Relaxed structures from a DFT study of Ni on Si's site paired with one Si vacancy in NiSi2 (Fm-3m)

They can include metastable forms and reference structures, such as a clean host or a free molecule. Learned potentials proposed many of the starting structures, and made any amorphous part.

A periodic cell (Ni33Si62), relaxed in r2SCAN:
95
Lattice="-10.7722 0 0 0 0 -10.7722 0 -10.7722 0" pbc="T T T"
Ni -5.385 -10.762 -10.762
Ni -8.081 -8.083 -10.755
Ni -0.003 -5.389 -10.755
Ni -2.682 -2.693 -10.762
Si -1.379 -9.46 -9.46
Si -6.701 -4.01 -9.475
Si -9.433 -9.434 -9.434
Si -6.737 -9.415 -9.416
Si -4.042 -9.422 -9.423
Si -6.721 -6.725 -9.434
Si -4.039 -6.73 -9.419
Si -1.353 -6.742 -9.434
Si -9.416 -4.03 -9.434
Si -4.034 -4.045 -9.427
Si -1.335 -4.045 -9.416
Si -1.341 -1.351 -9.423
Si -9.422 -1.348 -9.419
Si -6.737 -1.343 -9.427
Si -4.041 -1.349 -9.433
Si -9.422 -6.73 -9.287
Ni -0.088 -8.169 -8.169
Ni -7.988 -5.297 -8.18
Ni -8.081 -10.755 -8.084
Ni -5.39 -8.079 -8.079
Ni -2.674 -5.389 -8.083
Ni -10.77 -2.698 -8.079
Ni -5.374 -2.682 -8.099
Ni -2.708 -0.017 -8.084
Si -6.721 -9.434 -6.725
Si -4.039 -9.419 -6.73
Si -1.353 -9.434 -6.742
Si -9.422 -9.287 -6.731
Ni -9.416 -6.724 -6.726
Si -6.881 -6.716 -6.716
Si -4.015 -6.747 -6.747
Si -1.206 -6.73 -6.73
Si -9.407 -4.19 -6.716
Si -6.728 -4.037 -6.664
Si -4.054 -4.048 -6.726
Si -1.353 -4.03 -6.724
Si -6.739 -1.362 -6.726
Si -4.049 -1.357 -6.733
Si -9.438 -1.323 -6.747
Si -1.339 -1.348 -6.73
Ni -0.003 -10.754 -5.39
Ni -2.674 -8.083 -5.39
Ni -5.351 -5.446 -5.446
Ni -8.137 -2.659 -5.446
Ni -2.705 -2.675 -5.39
Ni -5.367 -0.013 -5.389
Ni -7.988 -8.179 -5.297
Ni -0.098 -5.297 -5.297
Si -9.407 -6.716 -4.189
Si -6.702 -9.475 -4.011
Si -9.416 -9.434 -4.03
Si -4.034 -9.426 -4.045
Si -1.335 -9.415 -4.045
Si -6.729 -6.664 -4.038
Si -4.054 -6.725 -4.048
Si -1.353 -6.725 -4.03
Si -9.356 -4.037 -4.037
Si -4.131 -4.043 -4.043
Si -1.394 -4.01 -4.011
Si -9.417 -1.362 -4.048
Si -6.734 -1.44 -4.043
Si -4.047 -1.355 -4.034
Si -1.346 -1.343 -4.045
Ni -2.681 -10.762 -2.693
Ni -10.77 -8.079 -2.698
Ni -5.374 -8.098 -2.683
Ni -8.137 -5.446 -2.659
Ni -2.705 -5.389 -2.676
Ni -0.018 -2.682 -2.683
Ni -8.08 -0.013 -2.676
Ni -5.329 -2.637 -2.637
Si -4.041 -9.432 -1.35
Si -1.342 -9.422 -1.351
Si -6.739 -6.725 -1.363
Si -4.049 -6.732 -1.358
Si -9.417 -4.048 -1.363
Si -6.734 -4.043 -1.44
Si -4.046 -4.034 -1.355
Si -9.424 -1.357 -1.358
Si -6.725 -1.355 -1.355
Si -9.421 -9.419 -1.348
Si -6.736 -9.426 -1.343
Si -9.439 -6.747 -1.323
Si -1.339 -6.73 -1.348
Si -1.346 -4.045 -1.343
Si -4.019 -1.328 -1.328
Si -1.352 -1.349 -1.35
Ni -2.708 -8.083 -0.017
Ni -5.367 -5.389 -0.014
Ni -8.081 -2.675 -0.014
Ni -0.003 -0.017 -0.017

A periodic cell (Ni33Si62), relaxed in r2SCAN:
95
Lattice="-10.7722 0 0 0 0 -10.7722 0 -10.7722 0" pbc="T T T"
Ni -8.088 -8.07 -10.762
Ni -10.766 -5.392 -10.767
Ni -5.386 0.001 -10.768
Si -1.381 -9.464 -9.463
Si -6.694 -4.005 -9.462
Si -9.438 -9.435 -9.433
Si -6.743 -9.415 -9.42
Si -4.045 -9.421 -9.42
Si -6.723 -6.719 -9.433
Si -4.059 -6.748 -9.44
Si -1.359 -6.734 -9.43
Si -9.424 -4.027 -9.43
Si -4.021 -4.048 -9.411
Si -4.031 -1.355 -9.423
Si -1.338 -1.364 -9.411
Si -9.41 -1.327 -9.44
Si -6.737 -1.341 -9.42
Si -9.433 -6.725 -9.268
Si -1.335 -4.051 -9.329
Ni -0.097 -8.179 -8.169
Ni -7.979 -5.288 -8.169
Ni -8.078 -10.751 -8.075
Ni -5.407 -8.079 -8.075
Ni -2.735 -5.448 -8.121
Ni -10.71 -2.651 -8.121
Ni -5.377 -2.675 -8.086
Ni -2.711 -0.009 -8.086
Si -1.216 -6.679 -6.753
Si -9.479 -4.169 -6.753
Si -6.723 -9.434 -6.724
Si -4.041 -9.423 -6.736
Si -1.355 -9.446 -6.737
Si -9.433 -9.28 -6.734
Ni -9.423 -6.736 -6.749
Si -6.878 -6.725 -6.733
Si -4.032 -6.729 -6.731
Si -6.712 -4.031 -6.737
Si -3.963 -4.05 -6.73
Si -9.429 -1.354 -6.731
Si -4.018 -1.368 -6.731
Si -1.337 -1.423 -6.729
Si -6.735 -1.345 -6.736
Ni -10.76 -10.757 -5.384
Ni -2.694 -8.097 -5.383
Ni -5.401 -5.397 -5.384
Ni -8.061 -2.692 -5.382
Ni -5.371 -0.014 -5.385
Ni -7.99 -8.168 -5.298
Ni -0.049 -5.336 -5.28
Ni -2.738 -2.648 -5.33
Si -9.417 -6.741 -4.181
Si -1.363 -6.711 -4.055
Si -9.447 -4.023 -4.055
Si -1.372 -4.014 -4.062
Si -6.7 -9.458 -4.012
Si -9.42 -9.43 -4.033
Si -4.036 -9.432 -4.039
Si -1.34 -9.425 -4.046
Si -6.728 -6.738 -4.033
Si -4.035 -6.732 -4.048
Si -6.734 -4.045 -4.046
Si -4.035 -4.043 -4.05
Si -9.426 -1.35 -4.048
Si -1.343 -1.35 -4.05
Si -6.725 -1.35 -4.039
Si -4.047 -1.339 -4.021
Ni -2.694 -10.769 -2.683
Ni -5.376 -8.085 -2.678
Ni 0.001 -8.069 -2.707
Ni -8.089 -5.387 -2.707
Ni -2.71 -5.387 -2.668
Ni -10.771 -2.676 -2.668
Ni -5.389 -2.692 -2.683
Ni -8.073 -0.009 -2.678
Si -9.427 -9.413 -1.354
Si -1.344 -9.42 -1.358
Si -9.431 -6.728 -1.35
Si -6.745 -6.731 -1.355
Si -6.738 -4.042 -1.358
Si -6.736 -9.422 -1.336
Si -4.045 -9.432 -1.347
Si -4.04 -6.735 -1.345
Si -1.343 -6.732 -1.343
Si -9.426 -4.043 -1.343
Si -4.036 -4.036 -1.345
Si -1.343 -4.042 -1.338
Si -9.423 -1.346 -1.345
Si -6.726 -1.341 -1.347
Si -4.036 -1.35 -1.343
Si -1.35 -1.349 -1.345
Ni -2.711 -8.095 -0.024
Ni -5.381 -5.384 -0.031
Ni -8.064 -2.675 -0.024
Ni -2.691 -2.695 -0.003
Ni -0.002 -0.005 -0.03

A periodic cell (Ni33Si62), relaxed in r2SCAN:
95
Lattice="-10.7722 0 0 0 0 -10.7722 0 -10.7722 0" pbc="T T T"
Ni -8.085 -8.072 -10.761
Ni -10.76 -5.397 -10.762
Ni -2.693 -2.692 -10.77
Si -1.384 -9.457 -9.46
Si -6.699 -4.001 -9.46
Si -9.44 -9.425 -9.428
Si -6.739 -9.418 -9.421
Si -4.051 -9.421 -9.424
Si -6.732 -6.717 -9.428
Si -4.041 -6.73 -9.427
Si -1.357 -6.735 -9.444
Si -9.422 -4.027 -9.444
Si -4.035 -4.037 -9.427
Si -1.337 -4.047 -9.432
Si -1.348 -1.35 -9.427
Si -9.427 -1.344 -9.427
Si -6.736 -1.333 -9.424
Si -4.036 -1.348 -9.433
Si -9.428 -6.729 -9.273
Ni -0.109 -8.163 -8.166
Ni -7.994 -5.276 -8.166
Ni -8.085 -10.758 -8.075
Ni -5.399 -8.072 -8.075
Ni -2.688 -5.388 -8.092
Ni -10.769 -2.696 -8.092
Ni -5.378 -2.671 -8.094
Ni -2.714 -0.007 -8.094
Ni -9.373 -6.784 -6.787
Si -6.732 -9.425 -6.72
Si -4.041 -9.424 -6.733
Si -1.358 -9.441 -6.738
Si -9.428 -9.27 -6.732
Si -6.886 -6.729 -6.732
Si -4.029 -6.728 -6.731
Si -1.218 -6.719 -6.722
Si -9.438 -4.166 -6.722
Si -6.716 -4.027 -6.738
Si -4.032 -4.042 -6.73
Si -1.353 -4.031 -6.667
Si -9.429 -1.355 -6.731
Si -1.343 -1.353 -6.73
Si -6.733 -1.344 -6.733
Si -4.052 -1.332 -6.749
Ni -10.76 -10.759 -5.4
Ni -2.688 -8.089 -5.391
Ni -5.398 -5.397 -5.4
Ni -8.067 -2.696 -5.391
Ni -2.743 -2.642 -5.439
Ni -5.376 -0.008 -5.382
Ni -7.994 -8.163 -5.279
Ni -0.05 -5.334 -5.337
Si -9.438 -6.719 -4.169
Si -1.337 -9.429 -4.05
Si -6.728 -4.047 -4.051
Si -6.699 -9.457 -4.004
Si -9.422 -9.441 -4.03
Si -4.035 -9.424 -4.04
Si -6.716 -6.735 -4.03
Si -4.032 -6.727 -4.045
Si -1.354 -6.664 -4.034
Si -9.493 -4.031 -4.034
Si -3.962 -4.044 -4.047
Si -9.43 -1.353 -4.045
Si -6.733 -1.35 -4.04
Si -4.021 -1.364 -4.041
Si -1.34 -1.423 -4.047
Ni -2.693 -10.767 -2.695
Ni -10.769 -8.089 -2.699
Ni -5.378 -8.091 -2.674
Ni -8.067 -5.388 -2.699
Ni -5.39 -2.692 -2.695
Ni -8.066 -0.006 -2.674
Ni -2.743 -5.436 -2.645
Ni -10.721 -2.642 -2.645
Si -4.036 -9.43 -1.351
Si -1.348 -9.424 -1.353
Si -9.429 -6.728 -1.358
Si -1.343 -6.727 -1.356
Si -9.43 -4.042 -1.356
Si -6.733 -4.037 -1.353
Si -4.021 -4.038 -1.367
Si -1.34 -4.044 -1.426
Si -4.03 -1.354 -1.357
Si -1.347 -1.364 -1.367
Si -6.727 -1.348 -1.351
Si -9.427 -9.424 -1.347
Si -6.736 -9.421 -1.337
Si -6.733 -6.73 -1.347
Si -4.052 -6.746 -1.335
Si -9.411 -1.332 -1.335
Ni -2.714 -8.091 -0.009
Ni -5.376 -5.379 -0.011
Ni -8.066 -2.671 -0.009
Ni -5.384 -0.001 -0.004
Ni -0.006 -0.008 -0.011

A periodic cell (Ni33Si62), relaxed in r2SCAN:
95
Lattice="-10.7722 0 0 0 0 -10.7722 0 -10.7722 0" pbc="T T T"
Ni -8.067 -8.089 -10.761
Ni -0.009 -5.375 -10.761
Si -1.391 -9.471 -9.476
Si -6.684 -3.993 -9.476
Si -9.428 -9.442 -9.438
Si -6.742 -9.414 -9.405
Si -4.057 -9.421 -9.415
Si -6.714 -6.727 -9.438
Si -4.038 -6.732 -9.405
Si -1.361 -6.737 -9.437
Si -1.333 -4.051 -9.405
Si -9.419 -4.022 -9.438
Si -4.018 -4.044 -9.415
Si -1.34 -1.366 -9.415
Si -9.424 -1.346 -9.404
Si -6.736 -1.326 -9.415
Si -4.038 -1.346 -9.444
Si -9.424 -6.732 -9.333
Ni -0.106 -8.187 -8.2
Ni -7.969 -5.278 -8.2
Ni -8.085 -10.76 -8.059
Ni -5.396 -8.071 -8.06
Ni -2.679 -5.393 -8.059
Ni -10.763 -2.705 -8.059
Ni -5.361 -2.669 -8.092
Ni -2.714 -0.023 -8.092
Ni -9.424 -6.732 -6.897
Si -6.728 -9.427 -6.718
Si -4.042 -9.423 -6.732
Si -1.36 -9.441 -6.747
Si -9.447 -9.25 -6.718
Si -1.169 -6.755 -6.718
Si -6.905 -6.709 -6.718
Si -4.038 -6.732 -6.719
Si -9.401 -4.214 -6.718
Si -6.715 -4.023 -6.747
Si -4.033 -4.04 -6.732
Si -1.347 -4.037 -6.718
Si -1.343 -1.35 -6.732
Si -9.424 -1.346 -6.719
Si -6.732 -1.341 -6.732
Si -4.038 -1.346 -6.731
Ni -0.01 -10.769 -5.394
Ni -2.689 -8.09 -5.395
Ni -5.386 -5.373 -5.394
Ni -8.065 -2.695 -5.395
Ni -2.706 -2.677 -5.381
Ni -5.369 -0.014 -5.381
Ni -7.997 -8.158 -5.343
Ni -0.079 -5.305 -5.342
Si -4.038 -6.732 -4.06
Si -9.424 -1.346 -4.06
Si -9.438 -9.352 -4.04
Si -6.727 -9.429 -4.023
Si -4.033 -9.425 -4.041
Si -1.335 -9.415 -4.035
Si -6.804 -6.717 -4.04
Si -1.272 -6.746 -4.04
Si -9.409 -4.111 -4.04
Si -6.74 -4.048 -4.035
Si -4.042 -4.039 -4.041
Si -1.349 -4.034 -4.023
Si -6.731 -1.351 -4.041
Si -4.038 -1.345 -4.035
Si -1.345 -1.341 -4.041
Ni -5.367 -8.079 -2.697
Ni -2.708 -5.385 -2.696
Ni -10.771 -2.675 -2.696
Ni -5.373 -2.681 -2.686
Ni -8.076 -0.016 -2.697
Ni -2.703 -0.011 -2.686
Ni -0.054 -8.135 -2.624
Ni -8.021 -5.329 -2.624
Si -9.423 -9.423 -1.352
Si -6.741 -9.414 -1.361
Si -4.046 -9.423 -1.355
Si -9.424 -6.732 -1.386
Si -6.733 -6.732 -1.352
Si -4.038 -6.732 -1.361
Si -1.342 -6.731 -1.352
Si -9.425 -4.041 -1.352
Si -4.029 -4.04 -1.355
Si -1.334 -4.049 -1.361
Si -1.343 -1.354 -1.355
Si -9.424 -1.346 -1.361
Si -6.732 -1.337 -1.355
Si -1.369 -9.449 -1.323
Si -6.707 -4.015 -1.323
Si -4.038 -1.346 -1.336
Ni -5.393 -10.763 -0.002
Ni -2.732 -8.082 -0.006
Ni -5.343 -5.381 -0.006
Ni -8.073 -2.651 -0.006
Ni -2.683 -2.701 -0.002
Ni -0.002 -0.04 -0.006

A periodic cell (Ni33Si62), relaxed in r2SCAN:
95
Lattice="-10.7722 0 0 0 0 -10.7722 0 -10.7722 0" pbc="T T T"
Ni 0.001 -5.386 -10.759
Ni -5.385 0 -10.768
Si -1.403 -6.791 -9.468
Si -9.367 -3.982 -9.469
Si -9.427 -9.415 -9.406
Si -6.733 -9.425 -9.416
Si -4.04 -9.427 -9.425
Si -1.369 -9.432 -9.446
Si -9.378 -6.78 -9.387
Si -4.045 -6.756 -9.446
Si -6.743 -6.73 -9.406
Si -6.726 -4.017 -9.446
Si -4.028 -4.043 -9.406
Si -1.393 -3.993 -9.386
Si -1.343 -1.358 -9.406
Si -9.401 -1.341 -9.446
Si -6.731 -1.346 -9.426
Si -4.038 -1.348 -9.416
Ni -2.694 -10.766 -8.081
Ni -5.379 -8.082 -8.081
Ni -0.059 -8.119 -8.13
Ni -10.77 -5.386 -8.056
Ni -2.731 -5.447 -8.13
Ni -8.04 -5.327 -8.13
Ni -10.711 -2.655 -8.13
Ni -5.392 -2.691 -8.081
Ni -8.076 -0.007 -8.081
Si -6.744 -9.414 -6.732
Si -4.043 -9.43 -6.729
Si -1.335 -9.424 -6.725
Si -9.434 -9.345 -6.73
Si -6.813 -6.724 -6.73
Si -4.037 -6.722 -6.725
Si -1.347 -6.734 -6.68
Si -6.734 -4.051 -6.725
Si -9.424 -4.039 -6.679
Si -3.957 -4.049 -6.73
Si -4.027 -1.359 -6.732
Si -1.337 -1.428 -6.73
Si -9.436 -1.349 -6.725
Si -6.728 -1.343 -6.729
Ni -2.715 -8.102 -5.365
Ni -10.771 -5.387 -5.351
Ni -5.386 -5.386 -5.37
Ni -8.056 -2.671 -5.365
Ni -5.385 0 -5.383
Ni 0.001 0 -5.37
Ni -8.035 -8.123 -5.348
Ni -2.736 -2.65 -5.348
Si -9.417 -6.741 -4.111
Si -1.33 -6.717 -4.066
Si -9.44 -4.056 -4.066
Si -1.353 -4.032 -4.112
Si -9.423 -9.408 -4.05
Si -6.725 -9.432 -4.034
Si -4.048 -9.435 -4.036
Si -1.341 -9.424 -4.034
Si -6.75 -6.735 -4.05
Si -4.037 -6.728 -4.034
Si -6.734 -4.045 -4.034
Si -4.021 -4.038 -4.05
Si -1.348 -1.365 -4.05
Si -9.43 -1.348 -4.034
Si -6.722 -1.337 -4.036
Si -4.045 -1.34 -4.033
Ni -8.076 -10.77 -2.691
Ni -5.387 -8.082 -2.69
Ni -0.001 -8.076 -2.673
Ni -8.081 -5.385 -2.673
Ni -2.689 -5.388 -2.673
Ni -10.769 -2.696 -2.674
Ni -5.383 -2.691 -2.69
Ni -2.694 -0.003 -2.69
Si -6.728 -9.43 -1.353
Si -4.055 -9.443 -1.364
Si -1.346 -9.435 -1.353
Si -4.047 -6.734 -1.354
Si -6.723 -4.039 -1.354
Si -9.424 -1.338 -1.354
Si -6.715 -1.33 -1.364
Si -4.042 -1.343 -1.352
Si -9.423 -9.428 -1.348
Si -9.427 -6.731 -1.339
Si -6.73 -6.735 -1.348
Si -1.345 -6.732 -1.332
Si -9.426 -4.041 -1.332
Si -4.041 -4.038 -1.348
Si -1.343 -4.042 -1.339
Si -1.347 -1.345 -1.348
Ni -2.727 -8.115 -0.051
Ni -8.043 -2.658 -0.051
Ni -8.063 -8.095 -0.014
Ni -5.385 -5.387 -0.002
Ni -2.707 -2.679 -0.014
Ni -10.771 -0.001 -0.001
